Relaxed point defects in CaYPd6 (P4/mmm)

Each is one defect in a periodic cell, named by the atoms that it adds and removes. Nearby atoms may have rearranged, and its site needn't be the most stable one. Unless it was free, the lattice is the bulk crystal's, which may come from another functional.

One interstitial H atom (Ca2HPd12Y2), relaxed in r2SCAN with the lattice free:
17
Lattice="5.8023 0 4.0927 -0.0022 5.8271 4.0958 -5.8067 0 4.099" pbc="T T T"
Ca 0.052 0 0.042
Pd -1.417 1.47 2.082
Pd -2.866 0 4.11
Ca 0.036 0 4.118
Y -2.875 2.904 4.13
Pd 0.039 2.914 4.134
Y 2.93 2.923 4.127
Pd 2.932 0 4.165
Pd -4.326 1.483 6.178
Pd -1.391 1.505 6.171
Pd 1.503 1.459 6.175
Pd 1.479 4.345 6.175
Pd 4.414 4.323 6.168
Pd -4.301 4.369 6.178
Pd -1.419 4.358 6.177
H -2.325 0 6.531
Pd 0.037 2.914 8.23
